Relaxed structures from a DFT study of gaseous AlMe2(dmp); name: (3-dimethylaminopropyl)dimethylaluminium

They can include metastable forms and fragments. An ion may have rearranged or come apart. Learned potentials proposed many of the starting structures.

The neutral form of AlMe2(dmp) (1 Al, 7 C, 18 H and 1 N atoms, singlet), relaxed in ωB97X-D3(BJ):
27
pbc="F F F"
Al -0.495 -0.607 -0.862
C 0.951 -1.495 -1.879
H 1.341 -2.406 -1.392
H 1.815 -0.836 -2.087
H 0.568 -1.812 -2.866
C -1.906 -1.803 -0.168
H -2.707 -1.288 0.391
H -1.503 -2.596 0.49
H -2.398 -2.327 -1.007
C -0.907 1.257 -1.451
C -0.309 2.198 -0.384
C 0.86 1.518 0.331
N 0.46 0.166 0.808
C 1.633 -0.616 1.227
C -0.498 0.259 1.924
H -1.972 1.488 -1.617
H -0.402 1.432 -2.419
H -1.074 2.479 0.359
H 0.06 3.153 -0.797
H 1.251 2.11 1.18
H 1.685 1.365 -0.383
H 1.315 -1.633 1.497
H 2.345 -0.685 0.395
H 2.129 -0.149 2.097
H -0.064 0.831 2.763
H -0.757 -0.752 2.264
H -1.42 0.75 1.589

The cation of AlMe2(dmp) (1 Al, 7 C, 18 H and 1 N atoms, charge +1, doublet), relaxed in ωB97X-D3(BJ):
27
pbc="F F F"
Al 0.368 -1.077 0.184
C 2.243 -1.205 0.644
H 2.695 -2.089 0.163
H 2.843 -0.328 0.347
H 2.375 -1.338 1.732
C -1.054 -2.389 0.179
H -1.437 -2.549 1.203
H -0.666 -3.36 -0.17
H -1.915 -2.127 -0.455
C 0.437 -0.44 -2.094
C -0.263 0.876 -1.952
C 0.086 1.594 -0.646
N -0.302 0.773 0.541
C 0.342 1.318 1.766
C -1.777 0.776 0.728
H 1.536 -0.457 -2.084
H -0.053 -1.268 -2.618
H 0.066 1.526 -2.788
H -1.349 0.76 -2.071
H 1.173 1.756 -0.589
H -0.406 2.578 -0.585
H -0.004 2.347 1.95
H 1.432 1.314 1.646
H 0.073 0.692 2.629
H -2.034 0.153 1.595
H -2.277 0.36 -0.154
H -2.131 1.804 0.901

The neutral form of AlMe(dmp) (1 Al, 6 C, 15 H and 1 N atoms, doublet), relaxed in ωB97X-D3(BJ):
23
pbc="F F F"
Al -1.441 0.093 0.649
C -1.211 -1.316 2.03
H -1.852 -1.083 2.899
H -1.49 -2.331 1.698
H -0.172 -1.359 2.411
C -0.476 1.802 1.071
C 0.744 1.867 0.135
C 1.206 0.456 -0.233
N 0.065 -0.351 -0.741
C 0.41 -1.779 -0.793
C -0.352 0.107 -2.079
H -1.068 2.728 1.009
H -0.136 1.72 2.121
H 0.497 2.421 -0.786
H 1.606 2.4 0.576
H 1.572 -0.054 0.672
H 2.024 0.452 -0.977
H -0.474 -2.358 -1.096
H 1.226 -1.961 -1.516
H 0.723 -2.119 0.202
H -1.188 -0.515 -2.428
H 0.487 0.034 -2.794
H -0.701 1.146 -2.032

The cation of AlMe(dmp) (1 Al, 6 C, 15 H and 1 N atoms, charge +1, singlet), relaxed in ωB97X-D3(BJ):
23
pbc="F F F"
Al -0.75 0.02 1.059
C -1.906 -1.381 1.674
H -2.616 -1.021 2.435
H -2.491 -1.821 0.849
H -1.322 -2.199 2.129
C -0.033 1.799 1.287
C 0.761 2.029 -0.019
C 1.369 0.712 -0.513
N 0.324 -0.37 -0.539
C 0.936 -1.72 -0.579
C -0.598 -0.195 -1.694
H -0.766 2.596 1.48
H 0.648 1.801 2.158
H 0.108 2.457 -0.795
H 1.579 2.754 0.115
H 2.149 0.376 0.188
H 1.826 0.796 -1.512
H 0.145 -2.482 -0.578
H 1.549 -1.834 -1.487
H 1.576 -1.864 0.303
H -1.363 -0.984 -1.677
H -0.037 -0.258 -2.64
H -1.089 0.788 -1.645

The anion of AlMe(dmp) (1 Al, 6 C, 15 H and 1 N atoms, charge -1, singlet), relaxed in ωB97X-D3(BJ):
23
pbc="F F F"
Al 1.491 1.041 -0.122
C 0.47 1.901 -1.695
H -0.016 2.866 -1.454
H 1.247 2.13 -2.454
H -0.279 1.254 -2.203
C 1.693 -0.875 -0.93
C 0.604 -1.81 -0.381
C -0.679 -1.026 -0.107
N -0.412 0.131 0.763
C -1.516 1.085 0.752
C -0.121 -0.279 2.136
H 2.691 -1.322 -0.772
H 1.565 -0.762 -2.026
H 0.342 -2.654 -1.054
H 0.942 -2.287 0.557
H -1.061 -0.627 -1.06
H -1.477 -1.663 0.336
H -2.427 0.659 1.223
H -1.213 1.99 1.302
H -1.742 1.375 -0.282
H 0.784 -0.898 2.162
H -0.973 -0.844 2.573
H 0.087 0.616 2.737
